Relaxed structures from a DFT study of Mo(NH2)(HF) adsorbed on Mo/N-terminated β-Mo2N(001)

They can include metastable forms and reference structures, such as a clean host or a free molecule. Learned potentials proposed many of the starting structures, and made any amorphous part.

A slab (FH3Mo73N37), relaxed in rev-vdW-DF2 with the first 72 atoms held:
114
Lattice="12.0037 0 0 -3.0009 9.0027 0 0 0 27.5" pbc="T T F"
Mo 1.511 1.5 6
Mo 7.512 1.5 6
Mo -1.49 4.501 6
Mo 4.511 4.501 6
Mo 1.51 7.502 6
Mo 7.512 7.502 6
N 0.01 0 6.094
N 6.012 0 6.094
N 3.011 3.001 6.094
N 9.013 3.001 6.094
N 0.01 6.002 6.094
N 6.012 6.002 6.094
Mo 4.511 1.5 6.189
Mo 10.513 1.5 6.189
Mo 1.511 4.501 6.189
Mo 7.512 4.501 6.189
Mo -1.49 7.502 6.189
Mo 4.511 7.502 6.189
Mo 3.011 0 7.997
Mo 9.013 0 7.997
Mo 0.01 3.001 7.997
Mo 6.012 3.001 7.997
Mo 3.011 6.002 7.997
Mo 9.013 6.002 7.997
N 1.511 1.5 8.091
N 7.512 1.5 8.091
N -1.49 4.501 8.091
N 4.511 4.501 8.091
N 1.51 7.502 8.091
N 7.512 7.502 8.091
Mo 0.01 0 8.185
Mo 6.012 0 8.185
Mo 3.011 3.001 8.185
Mo 9.013 3.001 8.185
Mo 0.01 6.002 8.185
Mo 6.012 6.002 8.185
Mo 4.511 1.5 9.993
Mo 10.513 1.5 9.993
Mo 1.511 4.501 9.993
Mo 7.512 4.501 9.993
Mo -1.49 7.502 9.993
Mo 4.511 7.502 9.993
N 3.011 0 10.088
N 9.013 0 10.088
N 0.01 3.001 10.088
N 6.012 3.001 10.088
N 3.011 6.002 10.088
N 9.013 6.002 10.088
Mo 1.511 1.5 10.182
Mo 7.512 1.5 10.182
Mo -1.49 4.501 10.182
Mo 4.511 4.501 10.182
Mo 1.51 7.502 10.182
Mo 7.512 7.502 10.182
Mo 0.01 0 11.99
Mo 6.012 0 11.99
Mo 3.011 3.001 11.99
Mo 9.013 3.001 11.99
Mo 0.01 6.002 11.99
Mo 6.012 6.002 11.99
N 4.511 1.5 12.084
N 10.513 1.5 12.084
N 1.511 4.501 12.084
N 7.512 4.501 12.084
N -1.49 7.502 12.084
N 4.511 7.502 12.084
Mo 3.011 0 12.178
Mo 9.013 0 12.178
Mo 0.01 3.001 12.178
Mo 6.012 3.001 12.178
Mo 3.011 6.002 12.178
Mo 9.013 6.002 12.178
N 6.006 0.003 14.024
N 2.998 3.021 14.03
Mo 4.528 4.475 14.026
N 0.013 6.003 14.049
N 0.015 0.006 14.081
N 9.024 2.982 14.056
Mo -1.466 4.481 14.144
N 6.02 6.002 14.092
Mo 1.484 7.54 14.053
Mo 7.488 7.5 14.113
Mo 1.493 1.534 14.156
Mo 7.503 1.461 14.154
Mo 1.429 4.437 14.234
Mo 4.568 7.546 14.243
Mo 4.518 1.529 14.252
Mo 10.547 1.52 14.262
Mo 7.506 4.479 14.253
Mo -1.477 7.526 14.252
Mo 8.959 6.074 15.945
Mo 2.985 0.017 15.961
Mo 0.007 3.011 15.995
Mo 2.978 2.954 16.028
Mo 5.994 3.014 15.951
Mo 9.001 3.025 16.045
Mo -0.046 5.969 16.048
Mo 6.116 0.015 16.113
N 4.529 4.468 16.135
Mo 6.006 8.841 16.068
Mo 8.965 8.916 16.075
Mo 3.117 6.124 16.231
Mo 6.127 6.128 16.158
N 1.433 7.538 16.162
N 1.441 1.49 16.337
N 7.565 1.534 16.315
N 10.463 4.522 16.331
N 7.609 7.517 16.973
Mo 4.235 7.201 17.891
H 7.595 7.466 18.009
F 5.781 5.909 18.273
N 2.938 8.794 18.259
H 1.972 8.6 18.551
H 6.299 0.574 18.816

A slab (FH3Mo73N37), relaxed in rev-vdW-DF2 with the first 72 atoms held:
114
Lattice="12.0037 0 0 -3.0009 9.0027 0 0 0 27.5" pbc="T T F"
Mo 1.511 1.5 6
Mo 7.512 1.5 6
Mo -1.49 4.501 6
Mo 4.511 4.501 6
Mo 1.51 7.502 6
Mo 7.512 7.502 6
N 0.01 0 6.094
N 6.012 0 6.094
N 3.011 3.001 6.094
N 9.013 3.001 6.094
N 0.01 6.002 6.094
N 6.012 6.002 6.094
Mo 4.511 1.5 6.189
Mo 10.513 1.5 6.189
Mo 1.511 4.501 6.189
Mo 7.512 4.501 6.189
Mo -1.49 7.502 6.189
Mo 4.511 7.502 6.189
Mo 3.011 0 7.997
Mo 9.013 0 7.997
Mo 0.01 3.001 7.997
Mo 6.012 3.001 7.997
Mo 3.011 6.002 7.997
Mo 9.013 6.002 7.997
N 1.511 1.5 8.091
N 7.512 1.5 8.091
N -1.49 4.501 8.091
N 4.511 4.501 8.091
N 1.51 7.502 8.091
N 7.512 7.502 8.091
Mo 0.01 0 8.185
Mo 6.012 0 8.185
Mo 3.011 3.001 8.185
Mo 9.013 3.001 8.185
Mo 0.01 6.002 8.185
Mo 6.012 6.002 8.185
Mo 4.511 1.5 9.993
Mo 10.513 1.5 9.993
Mo 1.511 4.501 9.993
Mo 7.512 4.501 9.993
Mo -1.49 7.502 9.993
Mo 4.511 7.502 9.993
N 3.011 0 10.088
N 9.013 0 10.088
N 0.01 3.001 10.088
N 6.012 3.001 10.088
N 3.011 6.002 10.088
N 9.013 6.002 10.088
Mo 1.511 1.5 10.182
Mo 7.512 1.5 10.182
Mo -1.49 4.501 10.182
Mo 4.511 4.501 10.182
Mo 1.51 7.502 10.182
Mo 7.512 7.502 10.182
Mo 0.01 0 11.99
Mo 6.012 0 11.99
Mo 3.011 3.001 11.99
Mo 9.013 3.001 11.99
Mo 0.01 6.002 11.99
Mo 6.012 6.002 11.99
N 4.511 1.5 12.084
N 10.513 1.5 12.084
N 1.511 4.501 12.084
N 7.512 4.501 12.084
N -1.49 7.502 12.084
N 4.511 7.502 12.084
Mo 3.011 0 12.178
Mo 9.013 0 12.178
Mo 0.01 3.001 12.178
Mo 6.012 3.001 12.178
Mo 3.011 6.002 12.178
Mo 9.013 6.002 12.178
N -0.005 0.019 14.047
N 9.013 3.002 14.05
N 6.013 5.999 14.05
N 3.025 8.986 14.045
N 3.018 2.993 14.065
Mo -1.493 4.524 14.148
Mo 4.531 4.464 14.12
N -0.003 6.007 14.062
Mo 1.476 7.514 14.123
Mo 1.528 1.506 14.151
Mo 4.511 1.483 14.249
Mo 7.527 1.488 14.153
Mo -1.493 7.518 14.249
Mo 4.563 7.544 14.248
Mo 7.496 7.514 14.154
Mo 10.465 1.463 14.256
Mo 1.501 4.494 14.255
Mo 7.511 4.499 14.254
Mo 3.011 0 15.981
Mo 6.005 0.042 16.034
Mo -0.004 2.998 16.024
Mo 6.017 3.001 15.976
Mo 8.961 3.006 16.043
Mo 3.017 5.994 16.01
Mo 6.051 6.006 16.043
Mo 8.999 5.996 15.982
Mo -2.969 8.947 16.035
Mo 6.013 9.001 15.981
Mo 2.932 3.063 16.124
Mo 0.086 5.934 16.133
N 4.584 4.477 16.238
N 1.504 7.567 16.244
N 1.506 1.447 16.287
N 7.521 1.485 16.343
N 10.441 4.518 16.277
N 7.507 7.515 16.343
Mo 1.557 4.583 17.784
H 2.97 5.932 17.797
N 0.103 3.099 18.136
H 0.451 2.261 18.614
H -0.733 3.431 18.627
F 1.734 4.833 19.662

A slab (FH3Mo73N37), relaxed in rev-vdW-DF2 with the first 72 atoms held:
114
Lattice="12.0037 0 0 -3.0009 9.0027 0 0 0 27.5" pbc="T T F"
Mo 1.511 1.5 6
Mo 7.512 1.5 6
Mo -1.49 4.501 6
Mo 4.511 4.501 6
Mo 1.51 7.502 6
Mo 7.512 7.502 6
N 0.01 0 6.094
N 6.012 0 6.094
N 3.011 3.001 6.094
N 9.013 3.001 6.094
N 0.01 6.002 6.094
N 6.012 6.002 6.094
Mo 4.511 1.5 6.189
Mo 10.513 1.5 6.189
Mo 1.511 4.501 6.189
Mo 7.512 4.501 6.189
Mo -1.49 7.502 6.189
Mo 4.511 7.502 6.189
Mo 3.011 0 7.997
Mo 9.013 0 7.997
Mo 0.01 3.001 7.997
Mo 6.012 3.001 7.997
Mo 3.011 6.002 7.997
Mo 9.013 6.002 7.997
N 1.511 1.5 8.091
N 7.512 1.5 8.091
N -1.49 4.501 8.091
N 4.511 4.501 8.091
N 1.51 7.502 8.091
N 7.512 7.502 8.091
Mo 0.01 0 8.185
Mo 6.012 0 8.185
Mo 3.011 3.001 8.185
Mo 9.013 3.001 8.185
Mo 0.01 6.002 8.185
Mo 6.012 6.002 8.185
Mo 4.511 1.5 9.993
Mo 10.513 1.5 9.993
Mo 1.511 4.501 9.993
Mo 7.512 4.501 9.993
Mo -1.49 7.502 9.993
Mo 4.511 7.502 9.993
N 3.011 0 10.088
N 9.013 0 10.088
N 0.01 3.001 10.088
N 6.012 3.001 10.088
N 3.011 6.002 10.088
N 9.013 6.002 10.088
Mo 1.511 1.5 10.182
Mo 7.512 1.5 10.182
Mo -1.49 4.501 10.182
Mo 4.511 4.501 10.182
Mo 1.51 7.502 10.182
Mo 7.512 7.502 10.182
Mo 0.01 0 11.99
Mo 6.012 0 11.99
Mo 3.011 3.001 11.99
Mo 9.013 3.001 11.99
Mo 0.01 6.002 11.99
Mo 6.012 6.002 11.99
N 4.511 1.5 12.084
N 10.513 1.5 12.084
N 1.511 4.501 12.084
N 7.512 4.501 12.084
N -1.49 7.502 12.084
N 4.511 7.502 12.084
Mo 3.011 0 12.178
Mo 9.013 0 12.178
Mo 0.01 3.001 12.178
Mo 6.012 3.001 12.178
Mo 3.011 6.002 12.178
Mo 9.013 6.002 12.178
Mo 1.468 1.562 14.047
N 3.011 2.999 14.029
N -2.995 9.002 14.048
N 9.014 2.999 14.058
N 0.008 6.008 14.057
N 6.024 5.977 14.063
N 3.023 8.988 14.052
Mo 7.496 1.509 14.155
Mo 4.562 1.554 14.238
Mo -1.506 4.52 14.158
Mo 4.5 4.459 14.192
Mo -1.571 7.426 14.219
Mo 1.542 7.484 14.152
Mo 4.513 7.46 14.249
Mo 7.519 7.497 14.167
Mo 10.529 1.512 14.256
Mo 1.516 4.512 14.265
Mo 7.541 4.516 14.259
Mo 2.979 0.033 16.045
Mo -0.005 3.013 15.969
Mo 3.01 6.009 16.007
Mo 9.015 6.008 15.995
Mo 6.012 8.988 15.976
Mo 6.072 0.087 16.096
Mo 5.973 2.916 16.057
Mo 3.122 2.959 16.148
Mo 9.047 2.992 16.053
Mo 0.012 5.996 16.055
Mo 6.014 6.014 16.055
Mo 8.979 8.97 16.05
N 1.428 1.544 16.168
N 7.593 1.52 16.327
N -1.506 4.531 16.339
N 4.549 4.527 16.34
N 1.546 7.476 16.297
N 7.502 7.489 16.352
Mo 4.202 0.871 17.769
N 3.262 2.673 18.292
H -0.422 8.324 18.549
H 2.375 2.541 18.793
H 3.799 3.402 18.775
F 0.072 8.568 19.377

A slab (FH3Mo73N37), relaxed in rev-vdW-DF2 with the first 72 atoms held:
114
Lattice="12.0037 0 0 -3.0009 9.0027 0 0 0 27.5" pbc="T T F"
Mo 1.511 1.5 6
Mo 7.512 1.5 6
Mo -1.49 4.501 6
Mo 4.511 4.501 6
Mo 1.51 7.502 6
Mo 7.512 7.502 6
N 0.01 0 6.094
N 6.012 0 6.094
N 3.011 3.001 6.094
N 9.013 3.001 6.094
N 0.01 6.002 6.094
N 6.012 6.002 6.094
Mo 4.511 1.5 6.189
Mo 10.513 1.5 6.189
Mo 1.511 4.501 6.189
Mo 7.512 4.501 6.189
Mo -1.49 7.502 6.189
Mo 4.511 7.502 6.189
Mo 3.011 0 7.997
Mo 9.013 0 7.997
Mo 0.01 3.001 7.997
Mo 6.012 3.001 7.997
Mo 3.011 6.002 7.997
Mo 9.013 6.002 7.997
N 1.511 1.5 8.091
N 7.512 1.5 8.091
N -1.49 4.501 8.091
N 4.511 4.501 8.091
N 1.51 7.502 8.091
N 7.512 7.502 8.091
Mo 0.01 0 8.185
Mo 6.012 0 8.185
Mo 3.011 3.001 8.185
Mo 9.013 3.001 8.185
Mo 0.01 6.002 8.185
Mo 6.012 6.002 8.185
Mo 4.511 1.5 9.993
Mo 10.513 1.5 9.993
Mo 1.511 4.501 9.993
Mo 7.512 4.501 9.993
Mo -1.49 7.502 9.993
Mo 4.511 7.502 9.993
N 3.011 0 10.088
N 9.013 0 10.088
N 0.01 3.001 10.088
N 6.012 3.001 10.088
N 3.011 6.002 10.088
N 9.013 6.002 10.088
Mo 1.511 1.5 10.182
Mo 7.512 1.5 10.182
Mo -1.49 4.501 10.182
Mo 4.511 4.501 10.182
Mo 1.51 7.502 10.182
Mo 7.512 7.502 10.182
Mo 0.01 0 11.99
Mo 6.012 0 11.99
Mo 3.011 3.001 11.99
Mo 9.013 3.001 11.99
Mo 0.01 6.002 11.99
Mo 6.012 6.002 11.99
N 4.511 1.5 12.084
N 10.513 1.5 12.084
N 1.511 4.501 12.084
N 7.512 4.501 12.084
N -1.49 7.502 12.084
N 4.511 7.502 12.084
Mo 3.011 0 12.178
Mo 9.013 0 12.178
Mo 0.01 3.001 12.178
Mo 6.012 3.001 12.178
Mo 3.011 6.002 12.178
Mo 9.013 6.002 12.178
N -0.013 6.007 14.022
N -0.008 0.031 14.051
N 3.017 2.998 14.066
N 9.008 3.005 14.055
Mo -1.485 4.513 14.147
Mo 4.548 4.452 14.122
N 6.015 6.001 14.053
N 3.019 8.985 14.056
Mo 1.527 1.51 14.162
Mo 4.525 1.491 14.249
Mo 7.526 1.489 14.162
Mo -1.507 7.545 14.244
Mo 1.497 7.471 14.17
Mo 7.505 7.513 14.156
Mo 4.569 7.559 14.234
Mo 10.472 1.478 14.259
Mo 1.494 4.518 14.251
Mo 7.504 4.499 14.258
Mo 5.998 0.021 16.048
Mo 9.015 0.001 15.991
Mo 6.01 2.989 15.996
Mo 3.056 5.959 16.048
Mo 6.026 6.011 16.05
Mo 8.99 6.005 15.991
Mo -2.985 8.979 16.041
Mo 0.02 8.996 16.005
Mo 0.039 3.018 16.088
Mo 8.963 2.99 16.05
Mo 2.96 3.079 16.073
Mo -0.022 5.986 16.127
N 1.533 1.466 16.299
N 7.509 1.475 16.348
N 4.582 4.483 16.288
N 10.413 4.499 16.279
N 1.525 7.542 16.318
N 7.505 7.52 16.338
Mo 1.401 4.919 17.688
N 0.364 3.171 18.225
H 0.812 2.327 18.595
H 0.033 6.401 18.704
H -0.464 3.379 18.797
F 0.591 6.134 19.501
